Relaxed crystal structures

TlSnTeBr (Pmm2), relaxed in r2SCAN:
{"group": "Pmm2", "cell": {"a": 6.573, "b": 4.384, "c": 5.039}, "sites": [["Sn", "1a", 0, 0, 0.035], ["Te", "1b", 0, 0.5, 0.4176], ["Br", "1c", 0.5, 0, 0.0354], ["Tl", "1d", 0.5, 0.5, 0.5464]]}

Tl4SnSe3 (I4cm), relaxed in r2SCAN+rVV10:
{"group": "I4cm", "cell": {"a": 8.408, "c": 13.011}, "sites": [["Tl", "8c", 0.1462, 0.6462, 0.16], ["Tl", "8c", 0.1486, 0.6486, 0.8526], ["Sn", "4a", 0, 0, 0.017], ["Se", "4a", 0, 0, 0.2222], ["Se", "8c", 0.3341, 0.8341, 0.0036]]}

TlSnAs (P3m1), relaxed in r2SCAN:
{"group": "P3m1", "cell": {"a": 4.102, "c": 5.939}, "sites": [["Tl", "1a", 0, 0, 0], ["As", "1b", "1/3", "2/3", 0.3531], ["Sn", "1c", "2/3", "1/3", 0.5826]]}

TlSnAs (R3m), relaxed in r2SCAN+rVV10:
{"group": "R3m", "cell": {"a": 4.022, "c": 18.329}, "sites": [["Tl", "3a", 0, 0, 0], ["As", "3a", 0, 0, 0.7863], ["Sn", "3a", 0, 0, 0.5285]]}

TlSnTeCl (R3m), relaxed in r2SCAN:
{"group": "R3m", "cell": {"a": 4.492, "c": 23.201}, "sites": [["Tl", "3a", 0, 0, 0], ["Te", "3a", 0, 0, 0.7711], ["Sn", "3a", 0, 0, 0.5068], ["Cl", "3a", 0, 0, 0.2591]]}

TlSnTeBr (R3m), relaxed in r2SCAN+rVV10:
{"group": "R3m", "cell": {"a": 4.501, "c": 46.895}, "sites": [["Tl", "3a", 0, 0, 0], ["Te", "3a", 0, 0, 0.3815], ["Sn", "3a", 0, 0, 0.7488], ["Te", "3a", 0, 0, 0.1279], ["Sn", "3a", 0, 0, 0.4957], ["Br", "3a", 0, 0, 0.8725], ["Tl", "3a", 0, 0, 0.248], ["Br", "3a", 0, 0, 0.6247]]}

Tl4SnTeBr4 (R3m), relaxed in r2SCAN+rVV10:
{"group": "R3m", "cell": {"a": 4.559, "c": 58.782}, "sites": [["Tl", "3a", 0, 0, 0], ["Te", "3a", 0, 0, 0.7046], ["Sn", "3a", 0, 0, 0.3983], ["Br", "3a", 0, 0, 0.0986], ["Tl", "3a", 0, 0, 0.7984], ["Br", "3a", 0, 0, 0.4989], ["Tl", "3a", 0, 0, 0.1992], ["Br", "3a", 0, 0, 0.8997], ["Tl", "3a", 0, 0, 0.5999], ["Br", "3a", 0, 0, 0.3003]]}

Tl4SnTe2Se (I4cm), relaxed in r2SCAN:
{"group": "I4cm", "cell": {"a": 8.845, "c": 13.332}, "sites": [["Tl", "8c", 0.1487, 0.6487, 0.165], ["Tl", "8c", 0.1477, 0.6477, 0.8477], ["Sn", "4a", 0, 0, 0.024], ["Se", "4a", 0, 0, 0.2218], ["Te", "8c", 0.3368, 0.8368, 0.0029]]}

Tl4SnS3 (I4cm), relaxed in r2SCAN+rVV10:
{"group": "I4cm", "cell": {"a": 8.138, "c": 13.055}, "sites": [["Tl", "8c", 0.1483, 0.6483, 0.159], ["Tl", "8c", 0.1486, 0.6486, 0.8594], ["Sn", "4a", 0, 0, 0.0106], ["S", "4a", 0, 0, 0.2011], ["S", "8c", 0.3332, 0.8332, 0.0036]]}

Tl3BiSnSe4 (P3m1), relaxed in r2SCAN:
{"group": "P3m1", "cell": {"a": 4.301, "c": 17.121}, "sites": [["Tl", "1a", 0, 0, 0], ["Se", "1b", "1/3", "2/3", 0.1079], ["Sn", "1c", "2/3", "1/3", 0.2027], ["Se", "1a", 0, 0, 0.3077], ["Bi", "1b", "1/3", "2/3", 0.4119], ["Se", "1c", "2/3", "1/3", 0.5012], ["Tl", "1a", 0, 0, 0.6473], ["Se", "1b", "1/3", "2/3", 0.757], ["Tl", "1c", "2/3", "1/3", 0.8503]]}

Tl2CaSnS3 (R3m), relaxed in r2SCAN+rVV10:
{"group": "R3m", "cell": {"a": 4.082, "c": 38.573}, "sites": [["Tl", "3a", 0, 0, 0], ["S", "3a", 0, 0, 0.7105], ["Sn", "3a", 0, 0, 0.4206], ["S", "3a", 0, 0, 0.1314], ["Ca", "3a", 0, 0, 0.8402], ["S", "3a", 0, 0, 0.5474], ["Tl", "3a", 0, 0, 0.2594]]}

Tl2SrSnSe3 (R3m), relaxed in r2SCAN+rVV10:
{"group": "R3m", "cell": {"a": 4.364, "c": 38.397}, "sites": [["Tl", "3a", 0, 0, 0], ["Se", "3a", 0, 0, 0.7096], ["Sn", "3a", 0, 0, 0.4204], ["Se", "3a", 0, 0, 0.131], ["Sr", "3a", 0, 0, 0.8455], ["Se", "3a", 0, 0, 0.5585], ["Tl", "3a", 0, 0, 0.27]]}
